Relaxed structures: P-3m1 MgI2(0001) on R-3m RbHoSe2(11-20)

8 cells of MgI2(0001) on 2 of RbHoSe2(11-20), with [11-20] along [1-10-1]; the film is strained by −0.6% and −3.9% in the plane and +1.4% along its normal. The learned potential PET-MAD placed the film on the substrate, for up to three pairs of terminations. DFT then relaxed up to 6 Å on each side of the interface, with the rest of the substrate held and the rest of the film rigid, and the same atoms of each slab alone.

The interface (18 Ho, 48 I, 24 Mg, 18 Rb and 36 Se atoms), relaxed in r2SCAN+rVV10:
144
Lattice="2.4111 7.8986 0 -12.0556 7.8986 0 0 0 51.2" pbc="T T F"
Rb -12.053 7.9 6.707
Rb -4.819 7.9 6.707
Se -7.4 5.41 6.958
Se -0.167 5.41 6.958
Se -9.47 10.384 6.96
Se -2.237 10.384 6.96
Ho -2.408 3.951 7.456
Ho -7.23 11.85 7.456
Ho -6.026 3.949 8.991
Rb -8.436 7.897 9.025
Rb -1.202 7.897 9.025
Ho -10.848 11.848 8.991
Se -1.141 2.296 9.21
Se -3.679 5.603 9.208
Se -5.964 10.195 9.21
Se -8.501 13.502 9.208
Se -7.238 5.49 11.238
Se -0.004 5.49 11.238
Se -9.638 10.306 11.238
Se -2.404 10.306 11.238
Ho -2.411 3.95 11.324
Rb -12.052 7.897 11.304
Rb -4.819 7.897 11.304
Ho -7.233 11.849 11.324
Se -1.206 2.397 13.366
Ho -6.028 3.949 13.366
Ho 1.206 3.949 13.366
Se -3.617 5.501 13.366
Rb -8.439 7.899 13.366
Rb -1.206 7.899 13.366
Se -6.028 10.296 13.366
Se -8.439 13.4 13.366
Rb 0 0 15.454
Ho -2.411 3.949 15.454
Se -7.233 5.501 15.454
Se 0 5.501 15.454
Rb -4.822 7.899 15.454
Se -9.645 10.296 15.454
Se -2.411 10.296 15.454
Ho -7.233 11.848 15.454
Se -1.206 2.397 17.542
Ho -6.028 3.949 17.542
Ho 1.206 3.949 17.542
Se -3.617 5.501 17.542
Rb -8.439 7.899 17.542
Rb -1.206 7.899 17.542
Se -6.028 10.296 17.542
Se -8.439 13.4 17.542
Ho -2.408 3.946 19.553
Se -7.233 5.481 19.638
Se -0.001 5.48 19.635
Rb -4.823 7.902 19.572
Rb 2.412 7.897 19.603
Se -9.643 10.318 19.633
Se -2.413 10.318 19.642
Ho -7.237 11.852 19.557
Se -3.654 5.573 21.641
Se -1.164 2.331 21.671
Se -5.989 10.229 21.652
Se -8.48 13.464 21.677
Rb -8.449 7.891 21.811
Rb -1.195 7.911 21.825
Ho -6.031 3.954 21.859
Ho -10.848 11.848 21.854
Ho -2.403 3.973 23.417
Ho -7.242 11.827 23.434
Se -0.149 5.425 23.837
Se -9.494 10.363 23.831
Se -7.409 5.407 23.851
Rb -4.816 7.888 23.895
Se -2.245 10.416 23.864
Rb -12.041 7.914 24.111
I 0.553 2.145 27.275
I -6.054 4.12 27.33
I -2.182 5.082 27.287
I 1.779 6.064 27.304
I -8.761 7.098 27.275
I -0.938 9.012 27.324
I -7.517 11.059 27.258
I -4.847 8.077 27.405
Mg -3.866 3.441 29.012
Mg 0.054 4.42 28.989
Mg -6.569 6.379 29.032
Mg 1.285 8.393 29.008
Mg -9.261 9.37 28.953
Mg -5.325 10.435 29.047
Mg -8.041 13.363 28.99
Mg -2.606 7.393 29.064
I -9.747 11.671 30.65
I -1.624 2.795 30.707
I -4.329 5.755 30.735
I -0.392 6.71 30.716
I -10.957 7.749 30.7
I -7.05 8.738 30.683
I -3.121 9.701 30.748
I -5.861 12.694 30.748
I 0.636 2.133 34.279
I -5.995 4.107 34.279
I -2.077 5.095 34.279
I 1.841 6.082 34.279
I -8.707 7.069 34.279
I -4.789 8.057 34.279
I -0.871 9.044 34.279
I -7.502 11.019 34.279
Mg -3.779 3.45 35.977
Mg 0.139 4.437 35.977
Mg -6.491 6.412 35.977
Mg -2.573 7.399 35.977
Mg 1.345 8.386 35.977
Mg -9.204 9.374 35.977
Mg -5.286 10.361 35.977
Mg -7.998 13.323 35.977
I -1.563 2.791 37.672
I -4.276 5.752 37.672
I -0.358 6.74 37.672
I -10.906 7.727 37.672
I -6.988 8.714 37.672
I -3.07 9.702 37.672
I -9.701 11.676 37.672
I -5.783 12.664 37.672
I -5.967 4.097 41.2
I -2.049 5.085 41.2
I -8.68 7.059 41.2
I -4.762 8.047 41.2
I -0.844 9.034 41.2
I -11.392 10.021 41.2
I -7.474 11.009 41.2
I -10.187 13.971 41.2
Mg -3.751 3.437 42.891
Mg 0.167 4.425 42.891
Mg -6.463 6.399 42.891
Mg -2.545 7.387 42.891
Mg 1.373 8.374 42.891
Mg -9.176 9.361 42.891
Mg -5.258 10.348 42.891
Mg -7.97 13.31 42.891
I -1.532 2.779 44.576
I -4.244 5.741 44.576
I -0.326 6.729 44.576
I -10.875 7.716 44.576
I -6.957 8.703 44.576
I -3.039 9.691 44.576
I -9.669 11.665 44.576
I -5.751 12.653 44.576

The slab of R-3m RbHoSe2(11-20) alone (18 Ho, 18 Rb and 36 Se atoms), relaxed in r2SCAN+rVV10:
72
Lattice="2.4111 7.8986 0 -12.0556 7.8986 0 0 0 30.72" pbc="T T F"
Rb -12.053 7.9 6.612
Rb -4.819 7.9 6.612
Se -7.4 5.41 6.863
Se -0.167 5.41 6.863
Se -9.47 10.384 6.865
Se -2.237 10.384 6.865
Ho -2.408 3.951 7.362
Ho -7.23 11.85 7.362
Ho -6.026 3.949 8.896
Rb -8.436 7.897 8.93
Rb -1.202 7.897 8.93
Ho -10.848 11.848 8.896
Se -1.141 2.296 9.115
Se -3.679 5.603 9.113
Se -5.964 10.195 9.115
Se -8.501 13.502 9.113
Se -7.238 5.49 11.143
Se -0.004 5.49 11.143
Se -9.638 10.306 11.143
Se -2.404 10.306 11.143
Ho -2.411 3.95 11.229
Rb -12.052 7.897 11.209
Rb -4.819 7.897 11.209
Ho -7.233 11.849 11.229
Se -1.206 2.397 13.271
Ho -6.028 3.949 13.271
Ho 1.206 3.949 13.271
Se -3.617 5.501 13.271
Rb -8.439 7.899 13.271
Rb -1.206 7.899 13.271
Se -6.028 10.296 13.271
Se -8.439 13.4 13.271
Rb 0 0 15.359
Ho -2.411 3.949 15.359
Se -7.233 5.501 15.359
Se 0 5.501 15.359
Rb -4.822 7.899 15.359
Se -9.645 10.296 15.359
Se -2.411 10.296 15.359
Ho -7.233 11.848 15.359
Se -1.206 2.397 17.447
Ho -6.028 3.949 17.447
Ho 1.206 3.949 17.447
Se -3.617 5.501 17.447
Rb -8.439 7.899 17.447
Rb -1.206 7.899 17.447
Se -6.028 10.296 17.447
Se -8.439 13.4 17.447
Ho -2.411 3.949 19.461
Rb -4.822 7.897 19.491
Rb 2.411 7.897 19.492
Ho -7.233 11.848 19.461
Se -7.235 5.472 19.56
Se -0.002 5.472 19.56
Se -9.643 10.325 19.56
Se -2.41 10.325 19.56
Se -1.149 2.312 21.567
Se -3.675 5.587 21.567
Se -5.971 10.21 21.567
Se -8.497 13.485 21.566
Ho -6.029 3.949 21.793
Ho 1.205 3.949 21.793
Rb -8.438 7.898 21.754
Rb -1.206 7.899 21.753
Ho -2.412 3.95 23.291
Ho -7.235 11.847 23.291
Se -7.415 5.398 23.803
Se -0.181 5.399 23.802
Se -9.465 10.398 23.803
Se -2.231 10.399 23.803
Rb -4.826 7.898 24.076
Rb 2.406 7.893 24.071

The strained slab of P-3m1 MgI2(0001) alone (48 I and 24 Mg atoms), relaxed in r2SCAN+rVV10:
72
Lattice="2.4111 7.8986 0 -12.0556 7.8986 0 0 0 30.24" pbc="T T F"
I 0.578 2.144 6.519
I -6.05 4.118 6.519
I -2.136 5.108 6.522
I 1.783 6.095 6.52
I -8.768 7.084 6.519
I -4.848 8.068 6.519
I -0.929 9.057 6.521
I -7.558 11.031 6.522
Mg -3.833 3.46 8.213
Mg 0.084 4.447 8.211
Mg -6.548 6.422 8.21
Mg -2.63 7.411 8.212
Mg 1.289 8.398 8.211
Mg -9.26 9.387 8.213
Mg -5.34 10.371 8.212
Mg -8.055 13.334 8.212
I -1.616 2.8 9.902
I -4.331 5.762 9.9
I -0.411 6.748 9.899
I -10.96 7.738 9.901
I -7.042 8.723 9.9
I -3.122 9.712 9.903
I -9.754 11.687 9.903
I -5.836 12.672 9.9
I 0.63 2.136 13.424
I -6 4.111 13.424
I -2.082 5.098 13.424
I 1.836 6.086 13.424
I -8.713 7.073 13.424
I -4.795 8.06 13.424
I -0.877 9.047 13.424
I -7.507 11.022 13.424
Mg -3.784 3.453 15.122
Mg 0.134 4.44 15.122
Mg -6.497 6.415 15.122
Mg -2.579 7.402 15.122
Mg 1.339 8.39 15.122
Mg -9.21 9.377 15.122
Mg -5.291 10.364 15.122
Mg -8.004 13.326 15.122
I -1.569 2.794 16.817
I -4.282 5.756 16.817
I -0.363 6.743 16.817
I -10.912 7.731 16.817
I -6.994 8.718 16.817
I -3.076 9.705 16.817
I -9.707 11.68 16.817
I -5.788 12.667 16.817
I -5.973 4.101 20.345
I -2.055 5.088 20.345
I -8.685 7.063 20.345
I -4.767 8.05 20.345
I -0.849 9.037 20.345
I -11.398 10.025 20.345
I -7.48 11.012 20.345
I -10.192 13.974 20.345
Mg -3.756 3.441 22.036
Mg 0.162 4.428 22.036
Mg -6.469 6.403 22.036
Mg -2.551 7.39 22.036
Mg 1.367 8.377 22.036
Mg -9.181 9.365 22.036
Mg -5.263 10.352 22.036
Mg -7.976 13.314 22.036
I -1.537 2.783 23.721
I -4.25 5.745 23.721
I -0.332 6.732 23.721
I -10.88 7.719 23.721
I -6.963 8.707 23.721
I -3.044 9.694 23.721
I -9.675 11.669 23.721
I -5.757 12.656 23.721
